Relaxed point defects in CaCu2S2 (P42/m)

Each is one defect in a periodic cell, named by the atoms that it adds and removes. Nearby atoms may have rearranged, and its site needn't be the most stable one. Unless it was free, the lattice is the bulk crystal's, which may come from another functional.

One interstitial H atom (Ca10Cu20HS20, charge +1), loosely relaxed in r2SCAN:
51
Lattice="-7.1634 7.1634 0 0 7.1634 -7.6657 -7.1634 -7.1634 -3.8329" pbc="T T T"
Cu -8.303 0.713 -9.591
S -5.146 1.383 -9.601
Ca -7.125 3.564 -9.607
S -9.132 5.793 -9.599
Cu -13.242 6.452 -9.564
Cu -8.312 7.902 -9.479
Cu -7.881 -1.124 -7.685
Ca -10.757 0.022 -7.673
Cu -6.46 1.112 -7.702
S -8.558 2.066 -7.685
S -12.937 5.145 -7.653
S -5.739 5.188 -7.692
Ca -10.766 7.124 -7.657
Ca -3.592 7.183 -7.663
Cu -7.885 13.22 -7.656
Cu -7.862 6.029 -7.632
Cu -6.492 8.277 -7.634
S -8.607 9.197 -7.631
S -5.779 12.304 -7.634
Cu -8.284 0.733 -5.854
Ca -7.152 -3.616 -5.757
S -5.194 1.406 -5.755
Ca -7.015 3.607 -5.826
S -9.147 -1.365 -5.735
Cu -6.082 -0.706 -5.749
S -12.322 1.385 -5.742
S -9.168 5.701 -5.746
S -2.03 5.765 -5.745
Cu -6.045 6.463 -5.729
Cu -8.304 7.838 -5.741
S -5.177 8.58 -5.743
Ca -7.205 10.742 -5.717
Cu -6.464 1.143 -3.856
Cu -6.478 -6.056 -3.838
S -8.577 -5.158 -3.844
S -5.742 -2.025 -3.844
Cu -7.853 -1.137 -3.845
Ca -10.83 -0.141 -3.835
Ca -3.584 -0.021 -3.828
S -8.697 1.911 -3.836
S -1.422 1.982 -3.833
H -9.059 3.239 -3.84
S -5.76 5.137 -3.823
Cu -7.881 5.991 -3.829
Cu -6.472 8.259 -3.827
Cu -6.099 -0.693 -1.95
Cu -1.13 0.675 -1.924
S -5.225 1.418 -1.921
S -9.179 5.715 -1.906
Cu -6.062 6.45 -1.906
Ca -7.077 3.605 -1.837

One interstitial H atom (Ca10Cu20HS20, charge -1), loosely relaxed in r2SCAN:
51
Lattice="-7.1634 7.1634 0 0 7.1634 -7.6657 -7.1634 -7.1634 -3.8329" pbc="T T T"
Cu -8.268 0.7 -9.58
S -5.136 1.353 -9.593
Ca -7.136 3.562 -9.566
S -9.14 5.721 -9.588
Cu -13.21 6.422 -9.576
Cu -8.272 7.86 -9.609
Cu -7.862 -1.119 -7.655
Cu -6.442 1.09 -7.673
S -12.928 5.099 -7.686
Cu -7.842 6.039 -7.671
Ca -10.729 7.075 -7.701
Cu -6.458 8.288 -7.683
S -8.568 9.16 -7.689
S -5.754 12.293 -7.686
Cu -7.857 13.198 -7.657
Ca -10.714 0.122 -7.649
S -8.527 2.015 -7.646
S -5.736 5.118 -7.628
Ca -3.577 7.12 -7.639
S -9.167 -1.415 -5.751
S -5.07 1.259 -5.813
S -9.163 5.738 -5.751
Cu -6.037 6.555 -5.826
Cu -8.314 7.867 -5.767
S -5.115 8.654 -5.763
Ca -7.188 10.723 -5.764
Ca -7.183 -3.595 -5.749
Cu -6.044 -0.761 -5.732
Cu -8.255 0.698 -5.721
S -12.29 1.473 -5.731
S -2.018 5.767 -5.735
Ca -7.098 3.584 -5.642
Cu -6.465 -6.046 -3.833
S -8.582 -5.16 -3.823
S -5.724 -2.109 -3.828
Cu -7.788 -1.047 -3.835
Ca -10.751 -0.075 -3.837
Ca -3.622 -0.086 -3.833
Cu -6.496 1.33 -3.846
S -8.794 1.923 -3.837
S -1.421 1.983 -3.839
H -6.227 2.927 -3.831
S -5.707 5.462 -3.842
Cu -7.885 6.093 -3.824
Cu -6.455 8.268 -3.832
Ca -7.104 3.574 -2.026
Cu -6.053 -0.765 -1.936
Cu -1.153 0.714 -1.912
S -5.083 1.262 -1.866
S -9.17 5.747 -1.907
Cu -6.043 6.538 -1.847

One interstitial H atom (Ca10Cu20HS20, atomic moments summing to 0.8 μB), loosely relaxed in r2SCAN:
51
Lattice="-7.1634 7.1634 0 0 7.1634 -7.6657 -7.1634 -7.1634 -3.8329" pbc="T T T"
Cu -8.274 0.699 -9.595
S -5.139 1.365 -9.597
Ca -7.146 3.571 -9.567
S -9.149 5.741 -9.592
Cu -13.208 6.429 -9.58
Cu -8.282 7.864 -9.59
Cu -7.861 -1.115 -7.665
Ca -10.721 0.061 -7.66
Cu -6.446 1.106 -7.685
S -8.551 2.006 -7.664
S -12.925 5.12 -7.673
Cu -7.854 6.047 -7.665
Ca -10.735 7.092 -7.698
Cu -6.469 8.281 -7.659
S -8.583 9.153 -7.674
S -5.76 12.291 -7.675
Cu -7.863 13.2 -7.659
S -5.748 5.138 -7.647
Ca -3.574 7.122 -7.635
Ca -7.175 -3.592 -5.751
S -9.163 -1.398 -5.751
S -5.089 1.313 -5.816
Cu -6.031 6.491 -5.778
Cu -8.296 7.861 -5.754
S -5.134 8.592 -5.753
Ca -7.18 10.728 -5.767
Cu -6.038 -0.726 -5.743
Cu -8.257 0.708 -5.743
S -12.302 1.412 -5.74
Ca -7.157 3.593 -5.727
S -9.177 5.747 -5.749
S -2.016 5.761 -5.737
Cu -6.466 -6.055 -3.837
S -8.576 -5.162 -3.835
S -5.744 -2.034 -3.83
Cu -7.821 -1.056 -3.84
Ca -10.757 -0.06 -3.837
Ca -3.594 -0.046 -3.834
Cu -6.402 1.363 -3.841
S -8.678 1.95 -3.837
S -1.412 1.985 -3.834
H -6.101 2.911 -3.835
S -5.743 5.305 -3.832
Cu -7.885 6.069 -3.822
Cu -6.453 8.265 -3.829
Cu -6.043 -0.723 -1.923
Cu -1.135 0.702 -1.917
S -5.101 1.314 -1.853
Ca -7.171 3.583 -1.945
S -9.186 5.749 -1.91
Cu -6.05 6.478 -1.876
